Relaxed structures from a DFT study of the N vacancy at the threading screw (c-type) dislocation in AlN (P63mc)

They can include metastable forms and reference structures, such as a clean host or a free molecule. Learned potentials proposed many of the starting structures, and made any amorphous part.

The defect in the dipole's cell (Al336N335, charge -3), relaxed in r2SCAN:
671
Lattice="17.0646 -18.8737 2.4891 20.2065 18.8737 -2.4891 0 0 9.9566" pbc="T T T"
N 26.641 11.675 -1.435
N 17.386 11.679 -1.321
N 15.832 14.354 -1.323
N 20.467 11.697 -1.204
N 23.557 11.7 -1.244
N 18.913 14.409 -1.106
N 22.013 14.409 -1.066
Al 14.234 9.888 -1.003
Al 26.673 9.883 -0.88
Al 15.8 7.226 -0.799
Al 17.356 9.887 -0.751
Al 15.799 12.555 -0.819
N 20.443 17.112 -0.822
Al 25.109 7.203 -0.739
Al 23.563 9.899 -0.69
Al 25.128 12.59 -0.694
Al 18.896 7.191 -0.625
Al 22.001 7.201 -0.605
Al 20.456 9.894 -0.645
Al 18.906 12.59 -0.622
Al 22.016 12.594 -0.582
Al 17.331 4.501 -0.52
Al 23.549 4.513 -0.496
Al 17.333 15.279 -0.523
Al 20.439 4.501 -0.436
Al 20.459 15.284 -0.407
Al 15.785 1.812 -0.235
Al 18.886 1.813 -0.182
Al 21.994 1.811 -0.19
N 31.157 1.857 -0.115
N 4.903 4.523 -0.136
Al 4.893 0.895 0.043
Al 17.304 -0.878 0.144
Al 20.416 -0.88 0.121
Al 1.793 0.89 0.056
Al 35.937 0.88 0.099
N 9.283 2.14 0.052
N 7.961 4.651 0.062
Al 23.51 -0.875 0.155
Al 32.718 0.913 0.183
Al 7.93 0.961 0.163
N 32.801 4.499 0.163
Al 14.147 -0.883 0.293
Al 26.531 -0.873 0.28
Al 6.456 3.606 0.441
N 9.592 7.234 0.402
Al 15.768 -3.579 0.534
Al 29.555 -1.184 0.496
Al 25.096 -3.562 0.572
Al 10.991 1.481 0.561
N 11.132 4.548 0.57
N 29.67 4.506 0.649
N 11.158 9.906 0.569
N 29.759 -4.509 0.727
Al 31.274 3.506 0.833
Al 9.44 3.788 0.833
Al 7.979 6.364 0.797
N 12.707 7.212 0.776
Al 26.622 -6.308 0.939
Al 12.684 -3.59 0.859
N 28.181 7.203 0.875
N 14.268 9.888 0.899
N 7.961 -4.515 1.007
N 12.797 1.964 1.005
N 26.633 9.882 1.02
Al 28.114 -3.643 1.056
N 31.27 -1.86 1.129
N 9.515 -1.816 1.067
N 26.578 4.549 1.139
N 14.281 4.561 1.118
N 15.818 7.209 1.1
N 17.374 9.885 1.147
N 15.843 12.558 1.077
Al 11.133 -6.301 1.175
Al 11.109 6.308 1.18
N 25.065 7.215 1.157
N 23.539 9.909 1.21
N 25.097 12.602 1.208
Al 9.574 -8.997 1.309
Al 29.74 -6.297 1.299
N 4.905 -4.471 1.316
Al 29.774 6.281 1.258
N 18.898 7.18 1.275
N 21.981 7.2 1.296
Al 12.674 8.995 1.338
N 20.453 9.899 1.255
N 18.922 12.603 1.278
N 22.007 12.609 1.318
Al 9.553 -3.639 1.445
N 27.983 1.902 1.395
N 17.332 4.47 1.381
N 23.505 4.513 1.404
N 17.393 15.306 1.374
Al 8.017 -6.304 1.531
N 6.447 -1.766 1.476
N 20.424 4.478 1.465
Al 28.224 8.99 1.459
Al 14.248 11.668 1.495
N 20.472 15.307 1.491
Al 31.291 -3.631 1.616
N 3.355 -1.761 1.635
N 34.363 -1.748 1.599
N 24.962 1.856 1.584
Al 12.683 3.668 1.56
Al 28.159 3.715 1.638
Al 14.229 6.338 1.602
Al 26.644 6.34 1.648
Al 15.794 8.996 1.642
N 15.712 1.752 1.661
N 18.853 1.771 1.716
N 21.947 1.781 1.71
Al 25.103 9.004 1.721
Al 26.66 11.662 1.651
Al 15.847 14.326 1.75
Al 17.327 6.29 1.84
Al 18.901 8.981 1.815
Al 22.002 9 1.844
Al 17.368 11.666 1.758
Al 23.565 11.697 1.835
Al 6.484 -3.594 1.87
Al 10.853 -0.926 1.888
N 4.879 0.942 1.946
Al 20.437 6.295 1.936
Al 23.538 6.319 1.879
Al 20.461 11.69 1.873
Al 3.371 -3.588 2.048
N 17.3 -0.928 2.039
N 20.416 -0.921 2.022
Al 29.112 0.6 2.029
N 1.783 0.93 1.956
N 35.928 0.93 1.995
N 7.897 0.96 2.017
Al 15.742 3.608 1.968
Al 25.069 3.661 1.985
Al 18.917 14.381 1.972
Al 22.021 14.388 2.011
Al 7.969 -0.873 2.112
N 23.513 -0.915 2.057
N 26.492 -0.774 2.078
N 32.713 0.98 2.106
Al 18.863 3.601 2.115
Al 21.975 3.61 2.117
N 14.121 -0.936 2.203
Al 32.732 -0.917 2.214
N 10.789 0.791 2.18
N 18.857 -14.374 2.308
N 18.879 -3.607 2.297
N 22 -3.604 2.312
Al 1.803 -0.903 2.344
Al 4.923 -0.899 2.285
Al 35.936 -0.909 2.343
Al 13.997 1.004 2.307
Al 26.419 0.985 2.28
N 6.464 3.639 2.346
Al 20.465 17.075 2.252
N 15.729 -14.383 2.395
N 15.761 -3.614 2.432
Al 17.27 0.915 2.387
Al 20.402 0.914 2.408
Al 23.492 0.928 2.391
N 17.309 -11.694 2.503
N 20.421 -11.669 2.477
N 18.874 -8.987 2.527
N 17.324 -6.301 2.514
N 20.437 -6.287 2.464
N 25.142 -3.576 2.477
N 23.519 -11.619 2.6
N 15.768 -9.016 2.635
N 21.984 -8.959 2.566
N 23.561 -6.273 2.569
Al 3.346 1.786 2.638
N 14.19 -11.691 2.675
N 14.225 -6.363 2.709
N 12.682 -3.748 2.74
Al 18.859 -1.774 2.708
Al 21.976 -1.772 2.717
Al 6.43 1.793 2.714
Al 34.362 1.762 2.738
N 9.562 3.685 2.68
N 31.244 3.655 2.736
N 8.024 6.336 2.695
Al 17.306 -15.298 2.846
Al 20.419 -15.29 2.825
N 25.108 -8.958 2.756
N 26.684 -6.261 2.84
Al 15.733 -1.751 2.79
Al 25.13 -1.721 2.819
N 12.644 -9.005 2.88
Al 20.438 -4.468 2.945
Al 9.522 1.803 2.933
Al 4.909 4.492 2.938
Al 14.184 -15.309 2.995
Al 18.874 -12.598 3.018
N 11.07 -11.683 2.977
Al 17.33 -4.476 2.999
Al 23.565 -4.448 3.033
N 28.312 -3.563 2.969
Al 15.765 -12.608 3.115
Al 21.973 -12.577 3.066
Al 17.336 -9.907 3.144
Al 20.432 -9.88 3.111
Al 18.887 -7.181 3.088
Al 21.99 -7.158 3.12
N 11.091 -6.314 3.073
N 11.154 6.28 3.08
Al 23.523 -9.849 3.232
N 9.536 -8.993 3.206
Al 15.799 -7.22 3.209
N 29.803 -6.302 3.204
Al 14.263 -4.564 3.219
Al 31.291 1.879 3.224
Al 8.001 4.511 3.187
Al 32.855 4.496 3.21
N 29.731 6.307 3.16
N 12.713 8.975 3.239
Al 14.227 -9.905 3.319
Al 25.097 -7.156 3.307
Al 26.678 -4.433 3.344
N 9.423 -3.754 3.325
Al 12.762 -2.007 3.32
Al 12.658 -12.605 3.352
N 7.958 -6.335 3.432
N 12.705 3.543 3.429
N 28.19 8.992 3.359
N 14.286 11.659 3.395
Al 26.635 -9.864 3.492
Al 12.681 -7.209 3.478
N 31.429 -3.636 3.519
N 28.081 3.758 3.497
N 14.26 6.282 3.494
N 26.602 6.345 3.549
Al 9.57 7.189 3.476
N 15.822 8.974 3.54
Al 11.122 -9.901 3.611
Al 28.199 -7.177 3.623
Al 28.902 -1.841 3.559
N 11.022 -1.501 3.577
N 25.083 9.008 3.62
Al 11.127 9.887 3.647
N 26.643 11.681 3.55
N 15.894 14.324 3.636
Al 11.112 -4.498 3.653
N 29.546 1.173 3.678
Al 11.118 4.447 3.669
Al 29.757 4.523 3.74
N 17.354 6.266 3.739
N 18.92 8.969 3.714
N 22.003 8.991 3.745
N 17.399 11.658 3.653
N 23.559 11.707 3.735
Al 9.572 -7.203 3.822
Al 29.812 -4.539 3.819
N 6.433 -3.572 3.779
N 20.447 6.275 3.835
N 23.531 6.295 3.781
N 20.473 11.691 3.773
N 3.351 -3.565 3.948
N 15.786 3.557 3.859
N 25.064 3.605 3.896
Al 12.662 7.178 3.863
Al 28.217 7.207 3.947
N 18.939 14.392 3.872
N 22.026 14.409 3.913
N 7.947 -0.864 3.97
N 18.882 3.574 4.012
N 21.977 3.581 4.017
Al 14.234 9.868 3.981
Al 7.978 -4.58 4.135
Al 9.365 -2.04 4.1
N 32.883 -0.844 4.129
N 26.512 0.892 4.143
Al 26.669 9.89 4.101
N 1.809 -0.873 4.243
N 4.9 -0.867 4.186
N 35.983 -0.872 4.238
N 14.101 0.827 4.246
Al 27.942 2.029 4.202
Al 14.166 4.464 4.169
Al 15.776 7.183 4.177
Al 25.089 7.231 4.244
Al 17.353 9.867 4.227
Al 15.822 12.533 4.156
N 20.479 17.109 4.155
N 17.297 0.872 4.277
N 20.416 0.883 4.306
N 23.507 0.892 4.294
Al 26.608 4.602 4.266
Al 20.453 9.89 4.334
Al 23.557 9.909 4.29
Al 25.131 12.598 4.286
Al 4.919 -4.488 4.395
Al 31.37 -1.896 4.387
Al 18.885 7.182 4.352
Al 21.991 7.202 4.376
Al 18.914 12.578 4.357
Al 22.019 12.595 4.397
N 3.376 1.817 4.538
Al 17.301 4.487 4.459
Al 20.425 4.497 4.542
Al 23.531 4.516 4.484
Al 17.373 15.261 4.457
Al 6.481 -1.786 4.588
N 18.889 -1.807 4.609
N 22.011 -1.803 4.617
N 6.508 1.824 4.617
N 34.453 1.828 4.629
Al 20.475 15.282 4.571
N 17.301 -15.261 4.746
N 20.418 -15.253 4.726
Al 3.372 -1.795 4.714
N 15.8 -1.832 4.691
N 25.183 -1.797 4.734
Al 34.412 -1.801 4.656
Al 15.68 1.79 4.67
Al 25.057 1.828 4.737
N 20.451 -4.49 4.846
Al 12.342 1.317 4.793
Al 18.845 1.803 4.782
Al 21.965 1.813 4.795
N 9.678 1.92 4.788
N 4.933 4.511 4.841
N 14.174 -15.26 4.891
N 18.875 -12.575 4.919
N 17.335 -4.51 4.9
N 23.585 -4.481 4.938
N 15.756 -12.582 5.014
N 21.984 -12.556 4.967
N 17.332 -9.901 5.044
N 20.44 -9.874 5.013
N 18.891 -7.192 4.99
N 22.006 -7.172 5.022
Al 1.825 0.89 5.034
Al 4.945 0.889 5.03
N 31.527 2.056 5.041
Al 17.296 -17.094 5.146
N 23.548 -9.859 5.131
N 15.794 -7.237 5.108
N 14.263 -4.619 5.118
Al 17.332 -0.879 5.12
Al 20.442 -0.88 5.097
Al 23.574 -0.876 5.117
Al 35.994 0.887 5.069
Al 8.151 0.955 5.089
N 8.056 4.539 5.078
N 32.888 4.591 5.109
N 12.639 -12.561 5.246
N 14.211 -9.894 5.218
N 25.124 -7.18 5.205
N 26.717 -4.492 5.228
N 12.894 -2.094 5.157
Al 32.942 0.929 5.219
Al 14.269 -0.943 5.294
Al 26.761 -0.91 5.275
Al 18.867 -14.397 5.384
N 26.669 -9.878 5.39
N 12.655 -7.221 5.379
Al 18.889 -3.574 5.373
Al 22.004 -3.569 5.388
N 28.475 -1.782 5.396
Al 6.487 3.589 5.429
N 9.611 7.205 5.373
Al 15.753 -14.407 5.471
N 11.092 -9.894 5.511
N 28.243 -7.195 5.522
Al 20.44 -6.269 5.541
Al 15.784 -3.596 5.498
Al 11.23 -1.196 5.521
Al 29.864 1.359 5.541
N 11.159 9.885 5.545
Al 17.327 -11.704 5.58
Al 20.426 -11.684 5.554
Al 18.884 -8.985 5.604
Al 21.982 -8.966 5.644
Al 17.341 -6.287 5.588
Al 23.549 -6.262 5.646
N 11.091 -4.528 5.556
Al 25.124 -3.564 5.559
N 11.212 4.499 5.575
N 29.736 4.52 5.629
Al 14.223 -11.696 5.748
Al 23.52 -11.665 5.685
Al 15.794 -9.014 5.714
N 9.538 -7.207 5.722
N 29.858 -4.536 5.704
Al 9.59 3.544 5.749
Al 25.088 -8.974 5.83
Al 14.264 -6.352 5.799
Al 8.019 6.3 5.765
N 12.713 7.197 5.76
N 28.187 7.207 5.848
Al 26.652 -6.279 5.906
Al 12.761 -3.742 5.895
N 9.44 -1.885 5.921
Al 31.418 3.711 5.87
N 14.268 9.877 5.879
Al 12.68 -9.004 5.959
N 7.987 -4.523 6.034
Al 28.246 -3.605 5.972
N 28.082 1.932 6.027
N 26.644 9.9 6
Al 11.123 -11.686 6.062
Al 11.129 -6.306 6.135
N 14.297 4.508 6.062
N 15.823 7.195 6.072
N 25.08 7.214 6.144
N 17.381 9.87 6.124
N 15.859 12.523 6.051
N 26.617 4.549 6.165
Al 11.12 6.275 6.153
Al 29.78 6.294 6.237
N 20.46 9.895 6.234
N 23.547 9.911 6.19
N 25.108 12.614 6.185
Al 9.575 -8.991 6.284
Al 29.76 -6.312 6.304
N 4.914 -4.46 6.295
N 31.48 -1.887 6.27
N 18.908 7.177 6.253
N 21.994 7.192 6.276
Al 12.676 8.982 6.317
N 18.928 12.595 6.258
N 22.013 12.609 6.297
N 17.352 4.478 6.361
N 20.445 4.475 6.444
N 23.538 4.484 6.383
Al 28.229 8.995 6.437
N 17.39 15.287 6.36
Al 8.025 -6.312 6.525
Al 9.588 -3.611 6.473
N 6.497 -1.728 6.49
N 12.894 1.798 6.542
Al 14.239 6.306 6.549
Al 14.243 11.664 6.466
N 20.475 15.306 6.47
Al 31.378 -3.706 6.613
N 3.379 -1.757 6.618
N 34.467 -1.78 6.557
N 15.865 1.769 6.568
N 25.118 1.769 6.631
Al 12.729 3.64 6.553
Al 28.206 3.64 6.572
Al 26.662 6.34 6.644
Al 15.795 8.987 6.615
Al 26.681 11.69 6.626
N 18.903 1.77 6.685
N 21.999 1.774 6.695
Al 25.113 9.009 6.7
Al 17.375 11.649 6.738
Al 15.856 14.275 6.742
Al 6.499 -3.577 6.846
Al 29.971 -1.02 6.846
Al 17.336 6.293 6.819
Al 18.908 8.977 6.794
Al 22.01 8.996 6.822
Al 23.575 11.701 6.812
N 1.824 0.932 6.935
N 4.943 0.944 6.925
Al 15.778 3.604 6.933
Al 20.448 6.292 6.914
Al 23.555 6.304 6.855
Al 20.468 11.687 6.852
N 17.331 -17.059 7.044
Al 3.381 -3.585 7.03
N 17.331 -0.929 7.028
N 20.441 -0.922 6.998
N 23.553 -0.927 7.011
N 35.998 0.932 6.974
N 8.151 1.022 7.009
Al 25.112 3.619 6.967
Al 18.92 14.376 6.95
Al 22.028 14.39 6.99
Al 8.134 -0.896 7.079
N 32.966 0.926 7.078
Al 18.885 3.601 7.086
Al 21.997 3.603 7.1
N 14.241 -0.954 7.17
N 26.701 -0.949 7.197
Al 32.929 -0.911 7.218
Al 11.653 0.529 7.183
N 30.09 0.711 7.165
Al 26.767 0.963 7.235
Al 20.467 17.075 7.233
N 18.877 -14.373 7.286
N 18.887 -3.611 7.274
N 22.002 -3.608 7.289
Al 1.828 -0.902 7.324
Al 4.954 -0.896 7.271
Al 35.988 -0.908 7.323
Al 14.408 0.887 7.29
N 6.488 3.642 7.325
N 15.761 -14.37 7.371
N 20.439 -6.292 7.442
N 15.775 -3.626 7.404
Al 17.359 0.915 7.373
Al 20.444 0.913 7.385
Al 23.562 0.912 7.363
N 17.321 -11.688 7.481
N 20.433 -11.676 7.456
N 18.88 -8.989 7.505
N 21.99 -8.976 7.544
N 17.33 -6.304 7.49
N 23.554 -6.291 7.547
N 25.122 -3.619 7.453
N 14.214 -11.662 7.649
N 23.543 -11.662 7.581
N 15.775 -9.005 7.614
Al 3.383 1.788 7.612
N 25.104 -8.992 7.728
N 14.229 -6.346 7.698
Al 18.881 -1.779 7.688
Al 21.993 -1.774 7.69
N 11.125 -1.143 7.699
Al 6.513 1.786 7.651
N 31.304 3.624 7.725
N 9.606 3.719 7.651
N 8.031 6.357 7.655
Al 17.328 -15.295 7.824
Al 20.439 -15.292 7.802
N 26.655 -6.34 7.799
N 28.209 -3.755 7.83
N 12.692 -3.725 7.774
Al 15.774 -1.787 7.803
Al 25.095 -1.76 7.781
Al 34.446 1.773 7.752
N 12.649 -8.997 7.859
Al 20.44 -4.473 7.924
Al 4.921 4.486 7.921
Al 14.224 -15.289 7.963
Al 18.883 -12.598 7.997
Al 21.984 -12.591 8.047
N 11.086 -11.669 7.964
N 11.091 -6.308 8.037
Al 17.339 -4.483 7.976
Al 23.546 -4.469 8.02
Al 31.323 1.727 7.972
Al 15.778 -12.597 8.09
Al 17.34 -9.902 8.124
Al 20.434 -9.887 8.09
Al 18.889 -7.184 8.067
Al 21.986 -7.173 8.099
Al 8.008 4.545 8.124
N 11.155 6.333 8.052
N 29.73 6.259 8.137
Al 23.527 -9.882 8.208
N 9.539 -8.981 8.185
Al 15.803 -7.211 8.193
N 29.788 -6.316 8.198
Al 14.274 -4.542 8.227
Al 12.676 -1.9 8.178
Al 9.551 1.972 8.193
Al 32.875 4.47 8.225
N 12.713 8.995 8.217
Al 12.696 -12.556 8.34
Al 14.237 -9.889 8.299
Al 25.076 -7.2 8.284
Al 26.616 -4.548 8.303
Al 28.08 -1.998 8.332
N 28.194 8.974 8.337
N 7.994 -6.283 8.419
N 9.553 -3.568 8.371
N 12.809 3.805 8.418
N 14.299 6.352 8.45
N 14.273 11.678 8.365
Al 26.636 -9.889 8.465
Al 12.683 -7.203 8.453
N 31.443 -3.776 8.482
N 28.176 3.501 8.494
N 26.639 6.289 8.537
Al 9.563 7.211 8.455
N 15.829 9.003 8.514
Al 11.125 -9.889 8.592
Al 28.188 -7.2 8.603
Al 11.145 -4.518 8.648
N 29.836 -1.477 8.613
Al 11.13 4.543 8.642
N 25.093 8.989 8.597
Al 11.122 9.889 8.625
N 6.457 -3.549 8.738
N 11.259 1.369 8.701
Al 29.796 4.455 8.709
N 17.364 6.282 8.722
N 18.921 8.979 8.694
N 22.006 8.99 8.722
Al 9.581 -7.194 8.811
Al 29.747 -4.517 8.785
N 15.811 3.58 8.841
N 20.455 6.278 8.814
N 23.541 6.286 8.753
Al 12.677 7.207 8.831
N 3.363 -3.563 8.928
N 25.079 3.591 8.858
Al 28.232 7.186 8.934
N 8.086 -0.829 8.987
N 18.9 3.577 8.986
N 21.992 3.581 8.998
Al 8.043 -4.487 9.08
Al 9.787 -1.75 9.07
N 32.907 -0.9 9.093
N 14.348 0.857 9.13
Al 12.924 2.063 9.123
Al 31.474 -2.048 9.21
N 1.813 -0.875 9.224
N 4.93 -0.865 9.165
N 35.98 -0.879 9.225
N 26.69 0.897 9.15
Al 26.667 4.51 9.209
Al 14.274 4.612 9.188
N 17.354 0.885 9.275
N 20.44 0.884 9.283
N 23.542 0.88 9.255
Al 4.943 -4.475 9.37
Al 6.553 -1.779 9.529
N 3.336 1.82 9.511
N 6.408 1.851 9.54
Al 28.217 1.86 9.503
N 18.863 -1.808 9.588
N 21.969 -1.805 9.59
Al 25.11 1.833 9.649
N 17.32 -15.258 9.726
N 20.435 -15.252 9.702
Al 3.389 -1.793 9.69
N 15.732 -1.815 9.703
N 25.035 -1.819 9.661
Al 34.416 -1.808 9.654
N 34.351 1.798 9.657
N 20.436 -4.491 9.825
N 14.205 -15.259 9.868
N 18.878 -12.573 9.897
N 21.987 -12.561 9.947
N 17.316 -4.502 9.88
N 23.557 -4.492 9.921
N 15.762 -12.577 9.992
N 17.327 -9.893 10.024
N 20.436 -9.875 9.991
N 18.882 -7.189 9.969
N 21.995 -7.175 10
Al 17.334 -17.091 10.129
N 23.54 -9.862 10.106
N 15.776 -7.215 10.09
N 14.216 -4.546 10.115
N 12.586 -1.87 10.068
N 12.65 -12.579 10.239
N 14.208 -9.894 10.2
N 25.099 -7.203 10.185
N 26.641 -4.575 10.207
N 27.911 -2.043 10.158
Al 15.768 -14.399 10.448
Al 18.88 -14.395 10.363
N 26.661 -9.87 10.366
N 12.645 -7.216 10.353
Al 18.876 -3.573 10.353
Al 21.986 -3.568 10.368
Al 20.428 -11.684 10.533
N 11.089 -9.904 10.491
N 28.222 -7.204 10.504
Al 20.432 -6.268 10.52
N 11.073 -4.534 10.539
Al 17.329 -11.699 10.559
Al 18.881 -8.983 10.583
Al 21.978 -8.966 10.622
Al 17.331 -6.28 10.57
Al 23.538 -6.266 10.624
Al 14.226 -11.697 10.734
Al 23.52 -11.662 10.657
Al 15.786 -9.002 10.694
N 9.54 -7.208 10.709
Al 25.077 -8.98 10.81
Al 14.237 -6.313 10.773
Al 12.676 -9.002 10.937
Al 11.119 -11.704 11.036
N 17.288 -17.065 12.03
